Relaxed structures from a DFT study of one Ti atom on free-standing monolayer 1H-WS2 with two neighbouring S vacancies in the upper face

They can include metastable forms and reference structures, such as a clean host or a free molecule. Learned potentials proposed many of the starting structures, and made any amorphous part.

A slab (S52TiW27, net moment 2 μB), relaxed in r2SCAN+rVV10:
80
Lattice="14.2655 8.2362 0 -14.2655 8.2362 0 0 0 17" pbc="T T F"
S -0.798 1.472 6.741
S 0.791 15.103 6.758
S 2.369 1.45 6.933
S 11.847 6.843 6.891
S -10.259 6.861 6.947
S 2.432 12.331 6.938
S -5.544 4.138 7.043
S -2.4 4.155 6.964
S 0.814 4.155 6.977
S -0.798 6.91 7.038
S 0.786 9.624 7.044
S 10.298 9.638 6.971
S 5.589 12.346 7.024
S -0.83 12.355 6.975
S 3.972 4.116 7.099
S 7.126 4.132 7.117
S -7.131 6.898 7.067
S -3.973 6.904 7.067
S 2.391 6.875 7.07
S 5.559 6.859 7.104
S 8.725 6.876 7.076
S -8.74 9.647 7.092
S -5.564 9.641 7.108
S -2.388 9.642 7.075
S 3.981 9.599 7.058
S 7.149 9.604 7.063
S -3.978 12.368 7.077
W 13.499 7.876 8.26
W 0.692 2.246 8.426
W -2.301 2.274 8.44
W -11.976 7.786 8.386
W 0.814 13.334 8.423
W -0.795 5.029 8.544
W 3.958 13.277 8.524
W 3.889 2.267 8.633
W -7.129 5.05 8.608
W -3.953 5.043 8.594
W 2.363 5.028 8.618
W -8.758 7.792 8.604
W -5.555 7.797 8.649
W -2.375 7.803 8.627
W 0.792 7.796 8.614
W 3.965 7.789 8.645
W 7.158 7.795 8.649
W 10.389 7.823 8.555
W 5.564 10.535 8.613
W 8.752 10.541 8.598
W -0.779 10.574 8.604
W 2.379 10.553 8.58
W -2.34 13.338 8.558
W 5.541 5.037 8.677
W 8.735 5.06 8.656
W -7.155 10.539 8.675
W -3.956 10.557 8.655
S 2.075 1.222 10.103
S -2.323 4.042 10.084
S 0.724 4.013 10.082
S -10.466 6.874 10.064
S 12.153 7.021 10.071
S 10.449 9.639 10.094
S 5.523 12.388 10.142
S -0.712 12.509 10.115
S 2.342 12.455 10.078
S -5.528 4.13 10.165
S 3.909 4.093 10.208
S 7.142 4.14 10.234
S -0.789 6.84 10.155
S -7.174 6.873 10.183
S -3.949 6.859 10.186
S 2.357 6.861 10.19
S 5.557 6.887 10.219
S 8.812 6.922 10.177
S -8.788 9.593 10.201
S -5.547 9.626 10.222
S -2.346 9.648 10.192
S 0.803 9.649 10.162
S 7.17 9.641 10.185
S 3.955 9.651 10.175
S -3.896 12.424 10.184
Ti 0.601 15.246 10.259

A slab (S52TiW27), relaxed in r2SCAN+rVV10:
80
Lattice="14.2655 8.2362 0 -14.2655 8.2362 0 0 0 17" pbc="T T F"
Ti 13.406 7.741 6.102
S -0.782 1.387 7.551
S -11.802 9.657 7.57
S 0.807 15.106 7.554
S -2.392 4.1 7.693
S 0.825 4.126 7.664
S 3.989 4.135 7.746
S 11.855 6.846 7.664
S -10.278 6.887 7.664
S -0.792 6.86 7.741
S -8.689 9.624 7.746
S 10.279 9.619 7.689
S -0.795 12.332 7.691
S 2.354 12.353 7.695
S 5.545 12.357 7.741
S -5.556 4.12 7.752
S 7.135 4.12 7.775
S -7.122 6.867 7.754
S -3.963 6.857 7.763
S 2.385 6.872 7.754
S 5.543 6.87 7.779
S 8.693 6.86 7.752
S -5.544 9.603 7.779
S -2.381 9.6 7.764
S 0.789 9.603 7.753
S 3.956 9.613 7.763
S 7.122 9.612 7.764
S -3.978 12.336 7.752
W 0.838 2.184 9.097
W 13.474 7.785 9.14
W -11.951 7.865 9.099
W -2.338 2.192 9.181
W 0.731 13.355 9.184
W 3.947 2.279 9.272
W -7.142 5.038 9.313
W -3.952 5.006 9.301
W -0.786 4.979 9.25
W 2.376 5.016 9.285
W 5.548 5.034 9.335
W 8.728 5.04 9.326
W -8.733 7.786 9.286
W -5.546 7.768 9.334
W -2.37 7.764 9.32
W 0.791 7.769 9.313
W 3.953 7.786 9.334
W 7.135 7.787 9.332
W 10.323 7.794 9.264
W -7.131 10.525 9.335
W -3.955 10.524 9.332
W -0.788 10.538 9.305
W 2.358 10.548 9.302
W 5.537 10.538 9.321
W 8.731 10.522 9.304
W -2.353 13.282 9.264
W 3.92 13.303 9.251
S 2.234 1.288 10.796
S -2.321 3.99 10.796
S 0.766 3.957 10.758
S -10.453 6.92 10.76
S 12.039 6.953 10.799
S 10.405 9.593 10.83
S -0.755 12.453 10.831
S 2.296 12.469 10.797
S -5.54 4.11 10.871
S 3.933 4.089 10.867
S 7.14 4.123 10.897
S -3.946 6.829 10.883
S -0.784 6.798 10.852
S 2.36 6.833 10.878
S -7.167 6.864 10.878
S 5.545 6.871 10.898
S 8.763 6.886 10.87
S -8.758 9.599 10.867
S -5.542 9.603 10.898
S -2.357 9.61 10.884
S 0.789 9.62 10.871
S 3.94 9.641 10.884
S 7.143 9.627 10.884
S -3.92 12.385 10.87
S 5.495 12.395 10.852

A slab (S52TiW27), relaxed in r2SCAN+rVV10:
80
Lattice="14.2655 8.2362 0 -14.2655 8.2362 0 0 0 17" pbc="T T F"
Ti 11.681 8.341 6.458
S -2.011 14.471 6.54
S -0.81 1.566 6.864
S 0.884 15.027 7.048
S 0.815 4.136 7.287
S -2.426 4.218 7.278
S -10.278 6.871 7.307
S 8.751 6.914 7.321
S -11.9 9.594 7.252
S 10.151 9.839 7.279
S -0.666 12.203 7.281
S -3.974 12.292 7.302
S 2.425 12.296 7.303
S 3.963 4.108 7.378
S 7.124 4.12 7.375
S -5.602 4.199 7.405
S -7.151 6.896 7.417
S -3.985 6.902 7.412
S -0.79 6.905 7.371
S 2.392 6.86 7.399
S 5.552 6.867 7.402
S -8.74 9.622 7.391
S -5.568 9.606 7.407
S -2.37 9.595 7.39
S 0.82 9.573 7.4
S 3.97 9.596 7.413
S 7.094 9.634 7.398
S 5.567 12.353 7.392
W 13.343 7.768 8.256
W 0.642 2.201 8.696
W -2.308 2.329 8.702
W -11.991 7.674 8.747
W -2.277 13.275 8.706
W 10.343 7.944 8.825
W 0.873 13.338 8.751
W 3.892 2.262 8.908
W -0.799 5.023 8.858
W 2.366 4.999 8.923
W 5.547 5.028 8.949
W -3.97 5.054 8.943
W 8.769 5.062 8.867
W -8.769 7.797 8.947
W 7.164 7.793 8.939
W -3.951 10.533 8.935
W -0.763 10.508 8.938
W 3.947 13.279 8.892
W -7.162 5.072 8.982
W -5.567 7.798 8.987
W -2.375 7.786 8.965
W 0.802 7.761 8.963
W 3.968 7.77 8.975
W -7.151 10.538 8.956
W 2.381 10.528 8.952
W 5.54 10.533 8.976
W 8.673 10.596 8.95
S 12.132 7.015 10.116
S 2.096 1.225 10.327
S 0.715 3.946 10.372
S -2.311 4.026 10.405
S -10.471 6.873 10.432
S 8.832 6.892 10.434
S 10.443 9.691 10.389
S -3.847 12.452 10.388
S -0.719 12.5 10.358
S 2.327 12.456 10.445
S 3.925 4.074 10.494
S -5.553 4.156 10.535
S 7.187 4.158 10.48
S -0.788 6.809 10.494
S 2.372 6.812 10.521
S -7.19 6.904 10.542
S -3.957 6.865 10.533
S 5.581 6.858 10.514
S -8.793 9.625 10.503
S -2.368 9.641 10.518
S 0.801 9.611 10.524
S 3.951 9.616 10.537
S 7.15 9.61 10.529
S -5.55 9.653 10.524
S 5.498 12.386 10.518

A slab (S52TiW27), relaxed in r2SCAN+rVV10:
80
Lattice="14.2655 8.2362 0 -14.2655 8.2362 0 0 0 17" pbc="T T F"
Ti 0.805 0.465 6.239
S -0.911 1.405 7.371
S 11.864 6.848 7.449
S -11.717 9.705 7.385
S 0.762 14.98 7.37
S -2.42 4.121 7.541
S 0.812 4.146 7.488
S -10.266 6.863 7.487
S 10.249 9.619 7.541
S -0.809 12.301 7.542
S 2.361 12.314 7.541
S -5.563 4.118 7.614
S 4.009 4.161 7.591
S -7.117 6.865 7.608
S -3.97 6.865 7.624
S -0.8 6.871 7.595
S 2.388 6.873 7.608
S 5.557 6.874 7.64
S 8.706 6.861 7.61
S -8.656 9.625 7.591
S -5.532 9.609 7.64
S -2.382 9.598 7.628
S 0.786 9.593 7.614
S 3.962 9.598 7.624
S 7.123 9.607 7.628
S -3.969 12.343 7.61
S 5.552 12.341 7.594
S -7.118 12.361 7.634
W 0.825 2.177 8.885
W 13.458 7.769 8.898
W -11.964 7.857 8.885
W -2.373 2.219 9.022
W 0.738 13.308 9.023
W -0.795 4.984 9.091
W 2.373 5.008 9.125
W -8.74 7.784 9.125
W 10.349 7.787 9.108
W -10.282 10.534 9.107
W -2.345 13.303 9.109
W 3.92 13.289 9.09
W -7.147 5.037 9.17
W -3.964 5.016 9.162
W 5.558 5.039 9.193
W -5.55 7.774 9.195
W -2.376 7.764 9.183
W 0.79 7.761 9.17
W 3.959 7.776 9.195
W 7.146 7.786 9.196
W -7.121 10.528 9.193
W -3.948 10.53 9.196
W -0.79 10.528 9.171
W 2.364 10.529 9.162
W 5.537 10.53 9.183
W 8.724 10.521 9.171
W -5.528 13.279 9.185
S 0.752 3.927 10.574
S -2.327 4.003 10.648
S -10.485 6.921 10.575
S 12.085 6.976 10.627
S -12.043 9.516 10.578
S 2.305 12.454 10.648
S -5.548 4.115 10.734
S 3.932 4.087 10.714
S -3.955 6.834 10.748
S -0.786 6.788 10.706
S 2.359 6.814 10.729
S -7.183 6.869 10.729
S 8.787 6.889 10.725
S -8.758 9.595 10.714
S 0.791 9.607 10.734
S 3.943 9.628 10.747
S 10.406 9.588 10.682
S -3.904 12.399 10.725
S 5.487 12.395 10.706
S -0.757 12.452 10.681
S 5.554 6.868 10.761
S -5.539 9.609 10.761
S -2.359 9.608 10.751
S 7.142 9.623 10.751
S -7.117 12.361 10.757

A slab (S52TiW27, net moment 2 μB), relaxed in r2SCAN+rVV10:
80
Lattice="14.2655 8.2362 0 -14.2655 8.2362 0 0 0 17" pbc="T T F"
S -0.801 1.669 6.701
S 11.668 6.742 6.811
S -2.442 4.241 6.987
S 10.209 9.682 6.956
S -0.837 12.281 7.03
S 2.473 12.256 7.001
S 2.355 1.425 7.067
S -5.588 4.17 7.088
S 0.817 4.166 7.072
S 2.374 6.849 7.144
S -10.271 6.865 7.072
S -7.135 6.902 7.141
S -3.996 6.923 7.131
S -0.814 6.907 7.107
S 8.639 6.861 7.079
S -2.403 9.615 7.149
S 0.781 9.579 7.125
S 3.982 9.552 7.117
S 7.094 9.608 7.097
S -3.982 12.336 7.141
S 5.556 12.355 7.114
S 3.961 4.12 7.162
S 7.118 4.121 7.17
S 5.526 6.839 7.151
S -8.733 9.634 7.167
S -5.567 9.638 7.176
S 0.768 15.058 7.223
Ti 13.116 8.058 7.98
W -2.386 2.362 8.421
W 0.664 2.293 8.53
W 10.276 7.858 8.525
W 0.835 13.056 8.534
W -0.823 5.038 8.61
W -3.985 5.063 8.647
W -11.846 7.827 8.617
W 8.701 10.556 8.617
W -2.338 13.301 8.62
W 3.948 13.266 8.64
W 3.912 2.292 8.705
W 2.355 5.021 8.704
W 5.536 5.033 8.734
W -7.144 5.056 8.681
W 8.726 5.065 8.694
W -8.731 7.785 8.698
W -5.563 7.801 8.725
W -2.395 7.789 8.702
W 0.778 7.764 8.694
W 3.956 7.758 8.714
W 7.119 7.79 8.683
W -7.151 10.54 8.742
W -3.964 10.545 8.729
W -0.799 10.522 8.689
W 2.403 10.474 8.658
W 5.542 10.518 8.678
W 0.194 15.192 9.653
S 12.041 7.064 10.043
S -2.365 4.045 10.133
S 10.404 9.664 10.08
S 2.168 1.352 10.202
S 0.684 4.03 10.178
S -5.549 4.121 10.217
S -0.812 6.825 10.235
S -10.376 6.862 10.222
S 8.783 6.938 10.2
S 0.798 9.599 10.242
S 7.157 9.633 10.228
S 2.379 12.33 10.192
S -3.908 12.433 10.238
S -0.761 12.428 10.238
S 5.526 12.365 10.225
S 3.923 4.103 10.286
S 7.15 4.15 10.288
S 2.348 6.842 10.273
S -7.158 6.867 10.272
S -3.969 6.852 10.262
S 5.556 6.873 10.28
S -8.768 9.608 10.28
S -5.553 9.632 10.299
S -2.369 9.62 10.277
S 3.969 9.599 10.258

A slab (S52TiW27, net moment 2 μB), relaxed in r2SCAN+rVV10:
80
Lattice="14.2655 8.2362 0 -14.2655 8.2362 0 0 0 17" pbc="T T F"
S -0.735 1.987 6.547
S -2.737 14.812 6.832
S 2.421 1.418 7.128
S -2.433 4.269 7.113
Ti 13.153 8.102 7.105
S 10.296 9.634 7.088
S 0.861 15.045 7.101
S -5.556 4.147 7.239
S 0.892 4.243 7.157
S -10.22 6.863 7.182
S -0.775 6.945 7.228
S -0.79 12.293 7.188
S 2.426 12.304 7.192
S 4.003 4.133 7.303
S 7.131 4.119 7.325
S -7.11 6.885 7.29
S -3.976 6.918 7.278
S 2.424 6.891 7.292
S 5.56 6.859 7.325
S 8.666 6.858 7.259
S -8.705 9.634 7.307
S -5.561 9.621 7.33
S -2.387 9.616 7.286
S 0.825 9.607 7.274
S 4 9.594 7.294
S 7.137 9.605 7.265
S -3.995 12.29 7.286
S 5.571 12.352 7.265
W 0.663 2.312 8.538
W -2.252 2.358 8.492
W -0.776 5.061 8.706
W -11.887 7.81 8.655
W 10.395 7.793 8.656
W -2.34 13.287 8.745
W 0.785 13.25 8.695
W 3.914 2.284 8.822
W -7.12 5.042 8.832
W 2.398 5.043 8.83
W -3.953 5.053 8.788
W -8.718 7.787 8.831
W -2.365 7.79 8.837
W 0.812 7.786 8.836
W -0.775 10.523 8.822
W 2.405 10.527 8.826
W 5.577 10.533 8.845
W 8.776 10.53 8.758
W 3.949 13.291 8.775
W 5.56 5.036 8.894
W 8.741 5.046 8.851
W -5.544 7.786 8.877
W 3.986 7.788 8.881
W 7.161 7.797 8.856
W -7.14 10.535 8.896
W -3.953 10.517 8.878
W -0.22 15.646 9.223
S 2.077 1.309 10.242
S -2.288 4.021 10.227
S 0.713 4.005 10.247
S 10.547 9.633 10.169
S -10.415 6.899 10.314
S 8.852 6.934 10.342
S -0.75 12.424 10.328
S 2.335 12.434 10.331
S -2.248 15.149 10.348
S -5.5 4.094 10.359
S 3.929 4.086 10.422
S 7.164 4.141 10.45
S -3.933 6.839 10.404
S -0.777 6.82 10.36
S -7.148 6.857 10.416
S 2.373 6.853 10.42
S 5.585 6.883 10.445
S -8.78 9.601 10.417
S -2.34 9.613 10.418
S 0.815 9.622 10.395
S 3.986 9.641 10.422
S 7.221 9.643 10.386
S -3.892 12.399 10.379
S 5.531 12.388 10.376
S -5.544 9.613 10.453
